Relaxed structures: amorphous Hf52Zr29Al19 oxide

A learned potential made each cell by melting and quenching, and DFT then relaxed it at 0 K.

A cell of the glass, with its volume free (Al6Hf18O65Zr10), relaxed in r2SCAN+rVV10:
99
Lattice="10.6034 0 0 0 10.6034 0 0 0 10.6034" pbc="T T T"
Zr 9.987 4.526 0.094
O 1.131 0.789 0.279
O 6.476 4.117 0.282
O 8.444 6.209 0.504
Hf 7.136 8.25 0.491
Hf 7.618 2.342 0.686
Zr 3.892 7.296 0.795
O 3.893 0.364 1.028
O 5.904 6.647 0.978
Hf 0.133 7.719 1.096
Al 10.43 1.563 1.244
Hf 2.535 2.117 1.317
O 3.962 3.482 1.425
O 0.7 3.314 1.556
O 8.825 0.944 1.741
O 8.655 3.891 1.683
O 8.895 8.455 1.815
O 6.631 9.761 1.76
O 6.029 1.91 1.896
Zr 7.273 5.444 2.237
Al 5.335 0.284 2.262
O 0.372 6.13 2.387
O 1.238 8.77 2.38
O 0.858 1.035 2.68
O 3.425 7.04 2.736
O 5.562 4.796 2.928
Hf 8.31 10.034 3.044
O 3.383 1.634 3.159
Hf 10.438 4.314 3.374
Hf 4.819 3.049 3.548
Zr 2.379 10.321 3.472
O 6.668 6.859 3.632
O 4.514 9.969 3.568
O 8.734 5.422 3.773
O 6.806 0.621 3.925
O 9.381 2.685 3.91
Hf 1.315 7.132 4.016
O 3.513 4.516 4.133
Hf 4.684 6.294 4.194
Al 0.205 1.59 4.304
O 1.187 3.071 4.46
O 9.459 0.255 4.561
O 7.567 8.933 4.624
O 10.195 7.913 4.701
O 2.254 8.787 4.702
O 6.502 3.206 4.757
O 0.669 5.376 4.898
Hf 8.378 7.104 4.86
O 1.342 0.447 5.126
Hf 7.988 1.946 5.207
Hf 5.865 9.854 5.27
O 2.784 6.527 5.471
O 4.962 7.953 5.499
Zr 2.29 4.258 5.683
O 4.288 2.741 5.824
O 5.412 5.522 6.02
O 4.047 10.372 6.241
O 9.768 1.804 6.421
O 6.745 0.784 6.461
Zr 3.114 8.549 6.468
Hf 10.486 10.452 6.479
O 7.849 6.791 6.733
Hf 5.889 3.747 6.774
O 7.814 3.212 6.944
O 2.1 2.357 7.181
O 8.898 9.42 7.174
O 6.191 8.987 7.329
Hf 5.784 7.004 7.439
O 1.314 9.193 7.413
Zr 3.837 1.357 7.481
O 2.412 4.882 7.807
O 0.065 6.777 7.904
O 3.752 7.38 7.999
Hf 9.255 2.565 8.341
O 4.882 2.891 8.346
Zr 9 7.801 8.308
Hf 7.087 10.53 8.293
O 10.446 0.651 8.425
Al 1.854 3.37 8.555
O 5.829 5.154 8.553
Zr 1.822 6.603 8.826
O 0.237 3.749 8.877
O 2.94 10.59 8.911
O 5.317 0.444 8.972
O 8.542 4.409 9.233
O 7.156 7.105 9.156
O 7.633 1.667 9.305
Hf 1.073 10.04 9.419
O 7.928 9.372 9.676
Al 7.198 5.403 9.759
O 2.788 2.824 9.92
O 10.315 8.584 9.895
Zr 4.516 4.034 10.101
Al 4.24 10.23 10.054
O 3.456 5.733 10.237
O 0.69 6.056 10.45
O 2.239 8.209 10.385
O 9.599 2.408 10.498
O 5.051 8.739 10.497

A cell of the glass, with its volume free (Al6Hf18O65Zr10), relaxed in r2SCAN+rVV10:
99
Lattice="10.5867 0 0 0 10.5867 0 0 0 10.5867" pbc="T T T"
Hf 8.059 2.47 0.081
O 8.521 6.423 0.271
O 5.691 5.93 0.363
O 3.142 5.689 0.479
Al 5.046 4.312 0.66
Hf 3.028 10.032 0.694
Hf 10.361 5.403 0.804
O 5.078 10.531 1.017
O 9.342 1.178 1.171
O 3.438 8.106 1.169
Hf 2.497 3.287 1.331
Hf 7.104 7.243 1.37
O 2.945 1.297 1.511
O 1 9.895 1.45
O 0.537 7.134 1.6
O 7.473 2.618 2.006
O 4.301 3.855 2.236
O 8.627 8.392 2.225
O 1.449 4.84 2.309
Zr 2.609 6.606 2.328
O 9.463 4.611 2.492
Al 5.492 9.972 2.619
Al 8.504 1.236 2.731
Hf 0.089 8.661 2.847
O 1.403 2.409 2.923
O 6.745 5.796 2.942
O 7.01 0.234 3.043
O 6.096 8.336 2.994
O 3.854 9.945 3.309
Hf 7.693 4.085 3.357
O 4.181 6.184 3.462
O 9.531 10.488 3.518
Hf 2.694 0.976 3.568
Hf 0.331 3.839 3.85
O 1.86 7.943 3.765
O 9.271 2.381 3.929
Zr 7.925 9.242 4.147
O 4.215 2.046 4.171
Al 5.682 6.888 4.199
Hf 4.32 4.129 4.449
O 9.708 8.079 4.53
O 1.38 10.407 4.578
O 6.594 2.951 4.75
O 2.466 4.458 4.836
O 0.211 5.575 4.851
O 8.326 4.832 5.117
O 7.308 7.439 5.086
Hf 10.293 0.844 5.27
Zr 2.905 8.776 5.404
O 0.654 2.708 5.537
O 4.842 8.029 5.481
O 6.431 10.047 5.489
O 5.392 5.507 5.576
Hf 5.461 1.28 5.671
Zr 9.212 6.578 5.749
Al 1.559 5.648 5.971
O 3.737 0.17 6.08
O 8.946 10.071 6.105
O 2.858 6.777 6.206
O 4.616 3.026 6.478
Hf 7.693 3.497 6.538
O 9.081 2.011 6.68
O 0.305 7.056 6.821
Hf 6.476 8.288 6.796
Al 4.386 6.216 6.89
O 0.689 0.772 7.136
O 6.71 1.765 7.286
O 2.056 9.132 7.251
O 1.365 4.686 7.421
O 9.352 4.47 7.462
O 8.103 7.073 7.525
Zr 0.354 2.848 7.573
Zr 8.513 0.398 7.904
Zr 2.656 0.516 7.888
O 5.196 7.338 8.026
O 6.86 4.405 8.121
O 6.909 9.661 8.112
O 4.109 5.019 8.21
O 2.248 2.496 8.287
Zr 0.776 7.944 8.444
Zr 5.036 3.108 8.48
O 4.572 1.089 8.758
Hf 8.459 5.575 8.914
O 2.485 7.019 9.04
O 9.897 9.438 9.111
O 9.778 1.674 9.187
Zr 2.29 4.892 9.198
O 0.006 6.194 9.425
O 3.908 9.319 9.525
Hf 5.77 10.244 9.721
O 1.791 0.141 9.77
O 7.46 0.774 9.783
Hf 4.333 7.264 10.023
O 3.74 3.486 10.215
O 9.042 4.106 10.245
Hf 10.507 0.186 10.442
O 6.197 3.249 10.364
O 1.064 3.885 10.558
O 6.169 8.365 10.559

A cell of the glass, with its volume free (Al8Hf18O68Zr10), relaxed in r2SCAN+rVV10:
104
Lattice="10.827 0 0 0 10.827 0 0 0 10.827" pbc="T T T"
O 8.504 7.443 0.3
O 4.619 10.449 0.263
Al 8.961 0.852 0.431
O 9.385 2.764 0.399
O 7.257 1.558 0.474
O 3.671 6.544 0.501
O 0.276 8.706 0.93
O 6.858 9.468 0.938
Hf 2.19 2.232 0.969
Zr 4.856 8.611 0.998
O 6.332 5.616 1.068
Zr 7.535 3.549 1.218
Hf 10.684 4.272 1.329
Hf 5.446 1.115 1.363
Hf 4.372 4.796 1.44
O 0.655 6.176 1.394
O 8.871 5.125 1.744
O 5.583 3.199 1.781
O 1.471 10.66 1.848
O 9.041 10.798 1.95
O 0.524 2.352 2.084
O 3.581 1.464 2.239
Zr 7.822 6.818 2.235
O 2.383 4.212 2.268
O 3.165 8.518 2.302
Zr 2.189 6.79 2.635
O 5.057 10.176 2.627
Zr 10.542 9.544 2.77
O 6.125 7.881 2.857
Hf 7.22 9.884 2.891
O 6.699 1.08 3.021
Hf 3.08 10.435 3.05
O 8.627 2.886 3.073
O 4.15 5.929 3.094
O 8.757 8.451 3.062
O 10.695 4.261 3.551
O 0.842 8 3.644
Hf 10.318 2.024 3.785
O 7.093 5.599 3.775
Al 1.609 4.098 3.903
O 10.503 0.11 4.162
O 1.88 5.732 4.5
Hf 5.402 6.726 4.504
Hf 8.615 4.426 4.594
O 1.545 2.581 4.805
O 9.42 6.278 4.908
O 6.703 10.147 4.872
O 2.463 10.461 4.919
Hf 6.209 1.39 4.965
O 6.848 3.248 5.103
O 4.298 1.584 5.19
O 3.961 7.828 5.22
Zr 0.442 6.94 5.442
O 9.585 2.805 5.582
Zr 2.499 1.252 6.044
O 6.633 7.676 5.956
O 5.056 5.286 6.101
O 9.918 8.387 6.217
Al 6.384 4.15 6.531
O 7.876 5.055 6.545
O 1.537 8.352 6.55
Zr 8.402 7.09 6.748
Al 3.264 8.497 6.652
O 0.24 0.705 6.79
Hf 6.318 9.633 6.804
O 6.891 0.797 6.861
Al 10.062 2.125 7.109
O 0.077 5.844 7.147
O 4.247 9.849 7.169
Al 4.084 5.701 7.501
Zr 0.19 9.609 7.451
O 7.957 9.023 7.735
O 5.917 3.027 7.78
O 3.355 1.63 7.901
O 2.828 4.526 7.943
O 3.615 7.296 7.995
O 0.337 3.023 8.153
O 8.962 2.068 8.509
O 1.868 10.17 8.492
Hf 0.874 4.907 8.654
O 8.056 6.794 8.741
Zr 7.029 1.361 8.902
Hf 4.229 3.178 8.911
O 5.094 5.232 8.887
O 6.025 10.243 8.874
Hf 3.897 10.727 9.149
O 10.521 8.83 9.294
O 1.48 6.648 9.588
Al 10.398 2.463 9.727
Al 3.096 7.258 9.754
Hf 7.56 8.901 9.795
O 8.339 10.739 9.849
O 5.138 1.637 9.861
Hf 6.743 5.83 9.855
O 7.224 3.932 10.087
O 10.189 5.214 10.077
O 5.829 7.746 10.129
O 3.078 8.922 10.271
O 10.657 0.792 10.416
O 2.513 0.871 10.408
Hf 1.163 10.099 10.515
O 0.974 3.409 10.552
Hf 10.5 7.157 10.566
O 3.582 3.564 10.823

A cell of the glass, with its volume free (Al6Hf18O65Zr10), relaxed in r2SCAN+rVV10:
99
Lattice="10.5862 0 0 0 10.5862 0 0 0 10.5862" pbc="T T T"
Al 5.001 1.908 0.035
O 8.904 6.142 0.298
O 2.976 9.626 0.252
O 9.234 3.431 0.364
O 5.588 7.401 0.354
O 8.291 1.078 0.521
O 3.259 1.957 0.466
O 2.449 6.688 0.694
O 0.257 8.716 1.174
Hf 3.28 4.999 1.401
O 5.553 9.682 1.365
Hf 7.609 2.824 1.456
O 5.849 1.552 1.638
O 7.721 8.11 1.614
Hf 7.451 10.267 1.705
Zr 1.823 1.296 1.776
O 2.143 3.512 2.235
O 4.849 3.942 2.271
Zr 8.634 6.23 2.31
Hf 5.584 7.932 2.369
O 7.597 4.475 2.657
O 4.299 6.312 2.792
Al 4.826 2.275 2.877
Al 0.372 8.981 2.899
O 7.931 1.478 2.967
O 0.207 1.991 2.959
O 10.381 5.252 2.983
O 3.459 1.26 3.076
O 1.571 10.302 3.113
O 9.436 10.013 3.349
O 6.861 6.742 3.519
O 9.633 7.554 3.531
Hf 5.821 4.972 3.783
O 1.444 7.729 3.778
O 6.742 9.561 3.791
Zr 0.948 3.687 3.853
O 4.28 8.665 3.892
O 5.626 2.887 4.311
Al 0.309 6.423 4.281
Zr 9.285 1.421 4.486
O 1.9 5.374 4.672
Hf 2.457 0.605 4.774
Hf 3.107 7.151 4.785
Zr 8.54 8.784 4.753
O 2.48 2.74 5.078
O 10.031 3.297 5.187
O 4.44 5.518 5.178
O 0.563 0.896 5.445
Hf 5.401 9.485 5.378
O 4.443 0.698 5.523
O 7.827 2.411 5.6
O 9.93 5.967 5.715
Al 6.149 1.986 5.758
O 7.017 5.304 5.903
O 8.791 10.445 5.945
O 10.295 8.514 5.975
O 2.302 9.553 5.977
Hf 3.406 4.108 6.208
O 7.035 8.402 6.164
O 4.443 7.896 6.309
Zr 8.657 4.197 6.477
O 2.085 6.978 6.728
O 5.066 2.947 6.814
O 6.351 0.413 6.873
Zr 0.28 10.209 6.926
Hf 6.012 6.716 7.102
Zr 10.509 7.016 7.412
Al 2.833 8.526 7.442
O 4.545 5.387 7.697
Hf 4.401 1.031 7.784
O 2.364 1.274 7.764
O 2.277 4.171 7.817
O 4.008 9.733 8.016
Hf 7.699 9.718 7.973
O 7.649 3.31 8.068
O 9.526 5.291 8.074
O 8.828 8.005 8.276
O 1.167 8.95 8.333
O 9.431 0.268 8.369
O 6.165 8.31 8.494
Hf 5.919 4.04 8.731
O 0.089 3.045 8.752
O 6.823 5.888 8.792
O 3.379 7.695 9.032
O 4.263 2.672 9.051
Zr 2.907 5.744 9.08
Hf 2.111 2.559 9.303
O 0.836 6.543 9.262
O 5.373 0.513 9.575
Hf 9.628 1.689 9.769
Zr 10.301 4.828 9.854
Hf 4.736 9.152 9.978
Hf 7.485 7.485 10.058
O 7.573 9.523 10.068
O 4.304 4.938 10.281
O 1.723 4.348 10.364
Hf 1.585 8.289 10.406
O 0.819 1.269 10.513
O 6.341 3.174 10.489
